Relaxed structures from a DFT study of these cases:
- MoOCl4 adsorbed on a full inhibitor layer of butanal (bound by butanal → C4H7O* + ½ H2; 5.9 per nm²) on bare Mo(110)
- the reaction MoOCl4 → MoCl4* + O* at a full inhibitor layer of butanal (bound by butanal → C4H7O* + ½ H2; 5.9 per nm²) on bare Mo(110)
- the reaction MoOCl4 → MoOCl3* + Cl* at a full inhibitor layer of butanal (bound by butanal → C4H7O* + ½ H2; 5.9 per nm²) on bare Mo(110)
- the reaction [C4H7O]* + MoOCl4 → Cl* + [C4H7O]MoOCl3* at a full inhibitor layer of butanal (bound by butanal → C4H7O* + ½ H2; 5.9 per nm²) on bare Mo(110)
- MoOCl4 adsorbed on a full inhibitor layer of butanal (bound by butanal → C4H7O* + ½ H2; 5.9 per nm²), less one molecule per cell, on bare Mo(110)
- the reaction MoOCl4 → MoOCl3* + Cl* at a full inhibitor layer of butanal (bound by butanal → C4H7O* + ½ H2; 5.9 per nm²), less one molecule per cell, on bare Mo(110)
- the reaction MoOCl4 → MoOCl4* (between the inhibitors) at a full inhibitor layer of butanal (bound by butanal → C4H7O* + ½ H2; 5.9 per nm²), less one molecule per cell, on bare Mo(110)

They can include metastable forms and reference structures, such as a clean host or a free molecule. Learned potentials proposed many of the starting structures, and made any amorphous part.

A slab (C32Cl4H56Mo89O9), relaxed in r2SCAN+rVV10 with the first 44 atoms held:
190
Lattice="12.9631 0 0 -6.1003 11.8623 0 0 0 27.5" pbc="T T F"
Mo 6.482 0 6
Mo 9.15 0.539 6
Mo 11.819 1.078 6
Mo 1.525 1.618 6
Mo 4.194 2.157 6
Mo 6.863 2.696 6
Mo 9.532 3.235 6
Mo -0.762 3.774 6
Mo 1.906 4.314 6
Mo 4.575 4.853 6
Mo 7.244 5.392 6
Mo -3.05 5.931 6
Mo -0.381 6.47 6
Mo 2.288 7.01 6
Mo 4.957 7.549 6
Mo 7.625 8.088 6
Mo -2.669 8.627 6
Mo 0 9.166 6
Mo 2.669 9.706 6
Mo 5.338 10.245 6
Mo -4.957 10.784 6
Mo -2.288 11.323 6
Mo 0 0 8.223
Mo 2.669 0.539 8.223
Mo 5.338 1.078 8.223
Mo 8.007 1.618 8.223
Mo 10.676 2.157 8.223
Mo 0.381 2.696 8.223
Mo 3.05 3.235 8.223
Mo 5.719 3.774 8.223
Mo 8.388 4.314 8.223
Mo -1.906 4.853 8.223
Mo 0.763 5.392 8.223
Mo 3.431 5.931 8.223
Mo 6.1 6.47 8.223
Mo 8.769 7.01 8.223
Mo -1.525 7.549 8.223
Mo 1.144 8.088 8.223
Mo 3.813 8.627 8.223
Mo 6.482 9.166 8.223
Mo -3.813 9.706 8.223
Mo -1.144 10.245 8.223
Mo 1.525 10.784 8.223
Mo 4.194 11.323 8.223
Mo 11.817 1.079 10.449
Mo 1.521 1.581 10.407
Mo 4.167 2.159 10.405
Mo 9.56 3.261 10.408
Mo -3.045 5.927 10.44
Mo 7.638 8.09 10.435
Mo 5.316 10.236 10.436
Mo -4.957 10.762 10.405
Mo 6.461 0.008 10.477
Mo 9.128 0.538 10.485
Mo 6.864 2.697 10.482
Mo -0.741 3.773 10.487
Mo 1.889 4.293 10.452
Mo 4.588 4.852 10.485
Mo 7.235 5.389 10.453
Mo -0.376 6.446 10.517
Mo 2.281 7.036 10.45
Mo 4.958 7.553 10.482
Mo -2.642 8.626 10.464
Mo -0.001 9.195 10.477
Mo 2.668 9.732 10.463
Mo -2.297 11.302 10.473
Mo 10.641 2.187 12.516
Mo 2.953 3.131 12.545
Mo 3.45 5.886 12.547
Mo -0.018 0.072 12.555
Mo 2.663 0.497 12.564
Mo 5.218 1.07 12.603
Mo 8 1.704 12.62
Mo 8.484 4.327 12.595
Mo 8.721 6.998 12.565
Mo -1.515 7.547 12.567
Mo 6.537 9.126 12.592
Mo 0.424 2.665 12.722
Mo 5.584 3.803 12.668
Mo 0.799 5.388 12.672
Mo 6.252 6.545 12.701
Mo 1.216 7.96 12.71
Mo 3.714 8.659 12.711
Mo -3.826 9.672 12.66
Mo -1.086 10.218 12.75
Mo 1.556 10.757 12.713
Mo 4.266 11.371 12.716
Mo -1.996 4.947 12.922
O 3.881 4.286 14.032
O 7.417 0.523 14.199
O -0.219 4.22 14.167
O 6.255 5.085 14.235
O 4.012 7.113 14.151
O 3.103 10.426 14.223
O 10.506 0.917 14.279
O -3.989 8.182 14.376
C 11.696 0.246 14.507
C -0.067 1.09 14.546
C 2.747 7.626 14.49
C 7.834 8.995 14.517
H -0.279 10.777 14.536
C 6.142 0.898 14.613
C 7.569 4.833 14.571
H 1.982 5.652 14.581
C 1.613 6.7 14.626
C -0.921 11.709 14.6
H 7.049 2.855 14.701
C 7.946 3.465 14.71
C 6.565 8.287 14.67
H -0.453 2.094 14.778
O -2.429 6.016 14.822
Cl -1.196 8.632 14.842
H 6.778 7.222 14.855
H 8.025 5.584 15.204
H -4.953 9.807 15.217
H -4.493 11.747 15.172
H 2.823 8.343 15.306
H 5.524 11.333 15.262
H 6.12 1.631 15.416
C 4.042 4.36 15.402
H 4.65 8.99 15.417
C 1.02 0.728 15.545
H 9.649 2.355 15.485
C 0.177 4.004 15.483
H -2.634 10.831 15.542
H 1.706 1.578 15.565
H 1.245 3.808 15.564
C 3.059 10.672 15.572
H 3.593 2.386 15.662
H 4.331 5.344 15.741
C -1.918 11.631 15.729
H 3.602 0.685 15.76
C 8.922 3.097 15.807
C 5.654 8.802 15.779
H 0.006 6.385 16.024
C 0.958 6.894 15.984
H 1.145 9.926 15.952
H 3.948 11.133 15.97
H 9.465 4 16.076
Mo -2.838 7.215 16.091
H 0.745 7.949 16.136
H 6.043 9.768 16.112
C 3.877 3.296 16.177
H -1.691 4.217 16.364
C 2.051 10.349 16.377
C -0.645 3.993 16.524
H 5.315 6.865 16.676
H 7.796 1.563 16.853
C 0.541 0.425 16.962
C 8.18 2.571 17.036
C 5.592 7.875 16.984
H 6.944 11.301 17.038
H 2.046 5.359 17.083
C 1.856 6.433 17.124
H 2.824 6.941 17.091
C -1.258 11.406 17.087
Cl -3.666 9.184 17.162
H -0.818 10.409 17.152
H 5.63 0.281 17.263
H -0.188 1.165 17.289
H 7.346 3.226 17.301
Cl 8.554 6.013 17.392
H 6.559 7.81 17.481
H 1.381 0.429 17.662
C 4.095 3.23 17.653
H 4.849 8.224 17.706
H 5.685 4.704 17.797
H 4.716 2.349 17.856
H 8.847 2.525 17.899
C -0.207 3.749 17.935
C 2.111 10.515 17.864
H -1.993 11.483 17.889
H 9.721 0.207 18.005
H 0.688 3.119 17.953
Cl -1.478 6.894 17.951
H 3.138 3.012 18.148
H 1.39 6.662 18.084
H 4.091 5.334 18.21
H 4.268 10.433 18.16
H 1.281 11.151 18.189
C 4.737 4.459 18.282
H 1.905 9.538 18.321
H 11.271 2.21 18.365
H 0.078 4.706 18.381
C 3.418 11.074 18.408
C -1.328 3.153 18.78
H 10.794 3.849 18.818
H 4.939 4.283 19.339
H 3.372 11.159 19.494
H -0.995 2.965 19.801

A slab (C32Cl4H56Mo89O9, net moment 3 μB), relaxed in r2SCAN+rVV10 with the first 44 atoms held:
190
Lattice="12.9631 0 0 -6.1003 11.8623 0 0 0 27.5" pbc="T T F"
Mo 6.482 0 6
Mo 9.15 0.539 6
Mo 11.819 1.078 6
Mo 1.525 1.618 6
Mo 4.194 2.157 6
Mo 6.863 2.696 6
Mo 9.532 3.235 6
Mo -0.762 3.774 6
Mo 1.906 4.314 6
Mo 4.575 4.853 6
Mo 7.244 5.392 6
Mo -3.05 5.931 6
Mo -0.381 6.47 6
Mo 2.288 7.01 6
Mo 4.957 7.549 6
Mo 7.625 8.088 6
Mo -2.669 8.627 6
Mo 0 9.166 6
Mo 2.669 9.706 6
Mo 5.338 10.245 6
Mo -4.957 10.784 6
Mo -2.288 11.323 6
Mo 0 0 8.223
Mo 2.669 0.539 8.223
Mo 5.338 1.078 8.223
Mo 8.007 1.618 8.223
Mo 10.676 2.157 8.223
Mo 0.381 2.696 8.223
Mo 3.05 3.235 8.223
Mo 5.719 3.774 8.223
Mo 8.388 4.314 8.223
Mo -1.906 4.853 8.223
Mo 0.763 5.392 8.223
Mo 3.431 5.931 8.223
Mo 6.1 6.47 8.223
Mo 8.769 7.01 8.223
Mo -1.525 7.549 8.223
Mo 1.144 8.088 8.223
Mo 3.813 8.627 8.223
Mo 6.482 9.166 8.223
Mo -3.813 9.706 8.223
Mo -1.144 10.245 8.223
Mo 1.525 10.784 8.223
Mo 4.194 11.323 8.223
Mo 1.521 1.576 10.424
Mo 4.164 2.174 10.405
Mo 9.555 3.237 10.381
Mo 7.633 8.086 10.442
Mo 5.319 10.231 10.445
Mo -4.96 10.757 10.416
Mo 6.455 0.01 10.457
Mo 9.122 0.525 10.476
Mo 11.821 1.063 10.457
Mo 6.868 2.705 10.455
Mo -0.745 3.763 10.466
Mo 1.887 4.289 10.46
Mo 4.593 4.857 10.488
Mo 7.244 5.422 10.47
Mo -3.039 5.929 10.453
Mo -0.364 6.457 10.499
Mo 2.284 7.03 10.452
Mo 4.947 7.552 10.471
Mo -2.659 8.615 10.516
Mo 0.004 9.203 10.466
Mo 2.664 9.724 10.469
Mo -2.302 11.303 10.467
Mo 5.226 1.108 12.541
Mo 10.617 2.159 12.505
Mo -0.023 0.081 12.6
Mo 2.661 0.504 12.579
Mo 7.99 1.658 12.601
Mo 2.945 3.148 12.559
Mo 8.431 4.246 12.553
Mo 3.435 5.867 12.57
Mo -1.476 7.583 12.623
Mo 6.539 9.105 12.572
Mo 0.397 2.66 12.736
Mo 5.609 3.825 12.679
Mo -1.946 4.787 12.703
Mo 0.816 5.389 12.693
Mo 6.225 6.559 12.657
Mo 1.195 7.955 12.684
Mo 3.731 8.639 12.719
Mo -3.817 9.669 12.653
Mo 1.533 10.754 12.717
Mo 4.258 11.335 12.724
Mo 8.827 6.89 12.774
Mo -1.084 10.248 12.753
O -2.501 6.349 13.914
O 3.945 4.249 14.052
O -0.311 4.284 14.142
O 7.411 0.563 14.218
O 6.324 5.163 14.212
O 3.938 7.1 14.184
O 3.043 10.438 14.236
O 10.413 0.923 14.263
C 11.609 0.268 14.51
C 7.664 4.969 14.528
C 2.69 7.64 14.51
O -4.067 8.414 14.459
C 7.689 9.122 14.546
C 5.126 0.01 14.555
C 6.145 1.012 14.565
C -0.16 1.121 14.588
H 1.865 5.694 14.634
C 1.523 6.76 14.645
H -0.389 10.916 14.58
H -0.562 2.139 14.741
C 8.012 3.593 14.742
C 6.491 8.333 14.724
H 7.096 3.018 14.796
H 6.743 7.288 14.924
Cl -1.266 8.831 14.867
H 8.091 5.729 15.183
H 7.784 9.996 15.177
H 6.123 1.769 15.345
H 2.774 8.38 15.304
H 5.437 11.358 15.269
C 4.073 4.294 15.426
H 4.563 9.093 15.376
H -2.813 11.202 15.44
H 9.842 2.657 15.488
C -0.108 4.13 15.505
C 4.072 0.077 15.631
H 3.602 1.058 15.573
C 2.972 10.69 15.585
H -4.848 11.684 15.588
C 0.782 0.793 15.733
H 1.602 1.506 15.697
H 2.73 2.781 15.718
H 0.86 3.692 15.731
C 8.984 3.226 15.845
H 4.772 5.046 15.76
C 5.53 8.841 15.791
H 1.006 10.063 15.897
H -0.148 6.628 16.029
C 0.853 7.039 15.985
H 3.874 11.1 16.011
H -1.897 4.975 16.144
H 0.741 8.112 16.102
C 3.403 3.468 16.218
H 5.94 9.768 16.207
H 9.361 4.149 16.28
C -0.971 4.494 16.444
Mo -3.034 7.985 16.377
C 1.92 10.43 16.355
H 7.991 1.436 16.569
H 5.006 6.894 16.556
C 8.261 2.43 16.931
C 5.342 7.858 16.937
C -1.454 11.731 17.03
C 0.123 0.838 17.109
H 1.796 5.446 17.127
C 1.697 6.531 17.147
H 2.704 6.952 17.103
H -1.027 10.732 17.141
H 5.429 0.603 17.238
H -0.441 1.763 17.235
H 7.352 2.95 17.249
H 12.398 0.002 17.255
Cl 8.548 6.373 17.393
Cl -4.129 9.74 17.434
H 6.274 7.704 17.48
H 4.589 8.223 17.64
C 3.511 3.384 17.703
H 8.889 2.309 17.813
C 1.917 10.607 17.841
H -2.234 11.824 17.786
H 0.873 0.773 17.9
H 5.504 4.226 17.927
C -0.691 4.361 17.904
H 3.777 2.352 17.962
H 0.236 3.798 18.05
H 9.684 0.122 18.073
H 2.516 3.531 18.142
H 1.247 6.825 18.097
Cl -1.48 7.832 18.138
H 1.148 11.342 18.109
H 4.202 5.386 18.182
C 4.5 4.349 18.34
H -0.52 5.366 18.301
H 1.568 9.669 18.292
H 4.03 10.286 18.254
H 10.93 2.71 18.374
C 3.246 11.019 18.457
H 10.218 4.318 18.585
C -1.832 3.732 18.699
H 4.559 4.179 19.415
H 3.15 11.111 19.539
H -1.58 3.705 19.76

A slab (C32H56Mo88O8), relaxed in r2SCAN+rVV10 with the first 44 atoms held:
184
Lattice="12.9631 0 0 -6.1003 11.8623 0 0 0 27.5" pbc="T T F"
Mo 6.482 0 6
Mo 9.15 0.539 6
Mo 11.819 1.078 6
Mo 1.525 1.618 6
Mo 4.194 2.157 6
Mo 6.863 2.696 6
Mo 9.532 3.235 6
Mo -0.762 3.774 6
Mo 1.906 4.314 6
Mo 4.575 4.853 6
Mo 7.244 5.392 6
Mo -3.05 5.931 6
Mo -0.381 6.47 6
Mo 2.288 7.01 6
Mo 4.957 7.549 6
Mo 7.625 8.088 6
Mo -2.669 8.627 6
Mo 0 9.166 6
Mo 2.669 9.706 6
Mo 5.338 10.245 6
Mo -4.957 10.784 6
Mo -2.288 11.323 6
Mo 0 0 8.223
Mo 2.669 0.539 8.223
Mo 5.338 1.078 8.223
Mo 8.007 1.618 8.223
Mo 10.676 2.157 8.223
Mo 0.381 2.696 8.223
Mo 3.05 3.235 8.223
Mo 5.719 3.774 8.223
Mo 8.388 4.314 8.223
Mo -1.906 4.853 8.223
Mo 0.763 5.392 8.223
Mo 3.431 5.931 8.223
Mo 6.1 6.47 8.223
Mo 8.769 7.01 8.223
Mo -1.525 7.549 8.223
Mo 1.144 8.088 8.223
Mo 3.813 8.627 8.223
Mo 6.482 9.166 8.223
Mo -3.813 9.706 8.223
Mo -1.144 10.245 8.223
Mo 1.525 10.784 8.223
Mo 4.194 11.323 8.223
Mo 4.171 2.167 10.425
Mo 9.537 3.236 10.391
Mo 9.907 5.908 10.424
Mo 2.295 7.02 10.444
Mo 7.631 8.085 10.446
Mo -2.664 8.608 10.449
Mo 0.002 9.177 10.409
Mo -4.954 10.75 10.429
Mo -2.287 11.331 10.438
Mo 9.129 0.517 10.497
Mo 11.818 1.058 10.469
Mo 1.52 1.59 10.456
Mo 6.866 2.687 10.493
Mo -0.752 3.771 10.476
Mo 1.902 4.307 10.492
Mo 4.599 4.853 10.478
Mo 7.261 5.413 10.488
Mo -0.375 6.456 10.476
Mo 4.958 7.572 10.468
Mo 2.67 9.723 10.474
Mo 5.327 10.242 10.451
Mo 0.373 11.855 10.458
Mo 10.627 2.171 12.517
Mo -1.543 7.547 12.539
Mo 2.662 0.541 12.563
Mo 7.96 1.734 12.622
Mo 2.973 3.168 12.613
Mo 5.598 3.759 12.644
Mo -1.905 4.766 12.647
Mo 3.454 5.904 12.633
Mo 6.206 6.539 12.611
Mo 1.155 8.032 12.608
Mo -3.889 9.736 12.557
Mo -1.174 10.189 12.579
Mo 12.925 0.053 12.658
Mo 5.277 1.086 12.673
Mo 8.491 4.283 12.718
Mo 0.774 5.441 12.696
Mo 8.888 7.047 12.74
Mo 3.839 8.526 12.682
Mo 6.505 9.123 12.691
Mo 1.52 10.716 12.685
Mo 0.419 2.673 12.776
Mo 4.245 11.33 12.766
O 7.034 0.447 14.044
O 6.647 5.003 14.021
O 3.998 4.304 14.092
O -0.378 4.345 14.164
O 10.406 0.987 14.269
O 3.656 7.228 14.341
O 2.973 10.566 14.314
C 11.584 0.314 14.545
C 8.049 8.45 14.525
H -0.66 10.461 14.47
C -1.21 11.482 14.534
C -0.164 1.141 14.64
C 1.224 6.98 14.624
C 2.419 7.801 14.582
C 5.848 0.656 14.725
H 6.851 2.757 14.709
C 7.792 4.592 14.718
O 8.812 7.309 14.69
H -0.523 2.177 14.78
C 7.865 3.165 14.791
H 1.499 5.919 14.81
H 6.371 7.234 14.846
C 6.589 8.315 14.75
H -4.433 9.341 14.968
H -3.31 11.356 14.95
H 2.479 8.623 15.286
H 5.373 11.419 15.316
C 4.193 4.364 15.441
H 8.175 5.306 15.438
H -0.019 8.551 15.358
C -0.293 4.323 15.532
H -0.769 6.982 15.464
C -2.363 11.44 15.506
H 5.887 1.315 15.587
C 0.182 7.506 15.605
C 2.893 10.851 15.632
H 1.662 1.318 15.733
H 4.816 5.201 15.747
H -5.112 11.57 15.74
C 0.725 0.766 15.814
H 8.75 1.509 15.828
H 3.062 2.684 15.89
H 0.689 4.018 15.896
H -2.243 4.965 15.89
H 4.912 9.094 15.863
H 0.878 10.383 15.93
C 8.605 2.578 15.97
C 5.996 8.989 15.975
H -2.284 9.317 15.964
H 3.699 0.527 16.051
H 9.604 3.014 16.059
H 6.41 9.998 16.062
H 3.82 11.185 16.079
C 3.688 3.478 16.294
C -1.301 4.647 16.339
C 1.804 10.708 16.393
C -2.276 10.276 16.491
H 6.789 2.378 17.149
C 0.647 7.408 17.056
H -1.356 10.333 17.079
C 0.08 1.029 17.174
C 7.787 2.815 17.244
H 5.854 7.218 17.217
H 1.56 7.99 17.206
H -3.122 10.29 17.183
H 12.115 0.462 17.292
H -0.168 2.086 17.29
H 0.865 6.373 17.324
C 6.308 8.212 17.254
H 7.648 3.882 17.44
H 7.387 8.08 17.373
H -0.112 7.789 17.744
C 3.946 3.514 17.765
C -1.168 4.671 17.827
C 1.76 11.005 17.859
H 9.617 0.413 18.026
H 0.749 0.741 17.989
H 4.689 4.287 17.984
H 1.038 11.815 18.034
H 8.263 2.367 18.118
H 4.393 2.562 18.078
H -0.164 4.336 18.105
H 5.926 8.723 18.142
H -1.246 5.709 18.169
H 10.767 2.801 18.261
H 2.253 4.734 18.344
H 1.924 2.999 18.367
H 9.744 4.231 18.366
H 1.342 10.137 18.386
H 3.825 10.573 18.373
C 3.095 11.379 18.488
C 2.679 3.758 18.584
C 10.744 3.849 18.567
H 10.91 3.894 19.645
H 2.978 11.578 19.554
H 2.886 3.73 19.656

A slab (C32Cl4H56Mo89O9), relaxed in r2SCAN+rVV10 with the first 44 atoms held:
190
Lattice="12.9631 0 0 -6.1003 11.8623 0 0 0 27.5" pbc="T T F"
Mo 6.482 0 6
Mo 9.15 0.539 6
Mo 11.819 1.078 6
Mo 1.525 1.618 6
Mo 4.194 2.157 6
Mo 6.863 2.696 6
Mo 9.532 3.235 6
Mo -0.762 3.774 6
Mo 1.906 4.314 6
Mo 4.575 4.853 6
Mo 7.244 5.392 6
Mo -3.05 5.931 6
Mo -0.381 6.47 6
Mo 2.288 7.01 6
Mo 4.957 7.549 6
Mo 7.625 8.088 6
Mo -2.669 8.627 6
Mo 0 9.166 6
Mo 2.669 9.706 6
Mo 5.338 10.245 6
Mo -4.957 10.784 6
Mo -2.288 11.323 6
Mo 0 0 8.223
Mo 2.669 0.539 8.223
Mo 5.338 1.078 8.223
Mo 8.007 1.618 8.223
Mo 10.676 2.157 8.223
Mo 0.381 2.696 8.223
Mo 3.05 3.235 8.223
Mo 5.719 3.774 8.223
Mo 8.388 4.314 8.223
Mo -1.906 4.853 8.223
Mo 0.763 5.392 8.223
Mo 3.431 5.931 8.223
Mo 6.1 6.47 8.223
Mo 8.769 7.01 8.223
Mo -1.525 7.549 8.223
Mo 1.144 8.088 8.223
Mo 3.813 8.627 8.223
Mo 6.482 9.166 8.223
Mo -3.813 9.706 8.223
Mo -1.144 10.245 8.223
Mo 1.525 10.784 8.223
Mo 4.194 11.323 8.223
Mo 1.522 1.586 10.418
Mo 4.174 2.169 10.409
Mo 9.54 3.235 10.388
Mo 9.896 5.909 10.405
Mo 7.641 8.094 10.444
Mo -2.649 8.622 10.445
Mo 5.318 10.231 10.45
Mo -4.963 10.775 10.397
Mo 6.462 0.017 10.466
Mo 9.121 0.526 10.487
Mo 11.816 1.069 10.456
Mo 6.867 2.704 10.495
Mo -0.752 3.767 10.466
Mo 1.897 4.294 10.457
Mo 4.598 4.859 10.496
Mo 7.246 5.396 10.49
Mo -0.345 6.47 10.492
Mo 2.305 7.038 10.459
Mo 4.966 7.556 10.496
Mo 0.012 9.198 10.477
Mo 2.663 9.717 10.48
Mo -2.291 11.311 10.458
Mo 10.622 2.137 12.527
Mo -1.58 7.442 12.472
Mo -0.015 0.092 12.594
Mo 2.671 0.509 12.556
Mo 5.219 1.072 12.614
Mo 8 1.707 12.617
Mo 2.969 3.139 12.555
Mo -1.897 4.749 12.642
Mo 3.433 5.912 12.556
Mo 8.79 6.99 12.646
Mo 6.557 9.138 12.598
Mo -3.816 9.675 12.629
Mo 0.413 2.658 12.735
Mo 5.593 3.816 12.695
Mo 8.545 4.345 12.656
Mo 0.808 5.402 12.673
Mo 6.254 6.57 12.705
Mo -1.069 10.218 12.716
Mo 1.555 10.786 12.704
Mo 4.265 11.357 12.731
Mo 3.638 8.669 12.766
Mo 1.145 7.927 12.895
O 3.889 4.286 14.043
O -0.3 4.282 14.12
O 7.323 0.54 14.182
O 4.011 7.097 14.183
O 3.09 10.414 14.231
O 10.461 0.903 14.306
O 6.282 5.128 14.252
O -3.843 8.4 14.299
C 11.672 0.264 14.529
Cl -0.904 8.503 14.524
H -0.335 10.779 14.542
C 6.047 0.905 14.632
C -0.117 1.15 14.593
C 7.595 4.907 14.636
C 2.782 7.621 14.606
C 7.945 9.055 14.576
C -0.996 11.688 14.595
C 6.71 8.29 14.691
H -0.549 2.151 14.759
H 7.089 2.907 14.764
C 7.979 3.534 14.773
H 1.939 5.67 14.782
C 1.628 6.731 14.799
H 6.968 7.233 14.837
H 8.012 5.649 15.318
H -4.887 9.875 15.279
H 5.529 11.347 15.286
H 6.041 1.627 15.445
C 4.009 4.318 15.415
H 2.918 8.344 15.41
H -2.685 10.677 15.449
C -0.102 4.183 15.484
H 4.788 8.958 15.462
H -4.754 11.746 15.537
H 1.678 1.592 15.621
H 3.538 2.337 15.627
H 9.823 2.652 15.556
C 3.064 10.633 15.585
H 3.43 0.534 15.73
C 0.876 0.854 15.703
H 0.871 3.765 15.741
C -2.028 11.52 15.688
H 4.302 5.289 15.788
C 5.786 8.731 15.824
C 8.936 3.186 15.9
H 1.054 10.188 15.907
H -1.918 5.03 16.009
H 4.011 10.93 16.006
C 3.81 3.24 16.164
H -0.033 6.681 16.221
C 0.988 7.047 16.157
H 9.28 4.123 16.343
H 0.93 8.129 16.275
H 6.181 9.657 16.257
C -1.002 4.575 16.374
C 2 10.459 16.363
H 5.322 6.741 16.509
H 7.994 1.358 16.571
O -3.418 6.792 16.73
C 5.7 7.677 16.919
C 8.224 2.35 16.962
C 0.279 0.902 17.108
H -0.867 10.328 17.084
C -1.387 11.287 17.054
H 1.923 5.406 17.24
H 12.518 0.099 17.267
H 5.439 0.209 17.282
H -0.233 1.851 17.277
H 7.291 2.829 17.278
C 1.835 6.493 17.296
H 2.846 6.907 17.255
H 6.683 7.483 17.352
C 3.97 3.158 17.648
H 5.04 7.99 17.732
C -0.775 4.53 17.849
H 5.669 4.496 17.841
H -2.143 11.265 17.84
H 1.058 0.785 17.865
H 4.509 2.231 17.875
H 8.845 2.224 17.85
C 2.033 10.604 17.852
Cl -4.343 9.515 18.003
H 9.891 0.001 18.068
H 2.983 3.021 18.112
H 0.166 4.014 18.064
H 1.32 11.382 18.15
H 4.123 5.26 18.197
H -0.639 5.558 18.208
H 4.128 10.136 18.212
C 4.689 4.334 18.296
H 1.405 6.755 18.265
Mo -3.299 7.471 18.251
H 1.635 9.682 18.295
H 10.916 2.842 18.357
C 3.399 10.915 18.447
H 10.098 4.396 18.461
C -1.913 3.888 18.639
Cl -1.256 8.177 19.045
H 4.839 4.152 19.36
H 3.334 10.994 19.532
H -1.71 3.93 19.71
Cl 8.246 6.601 19.824
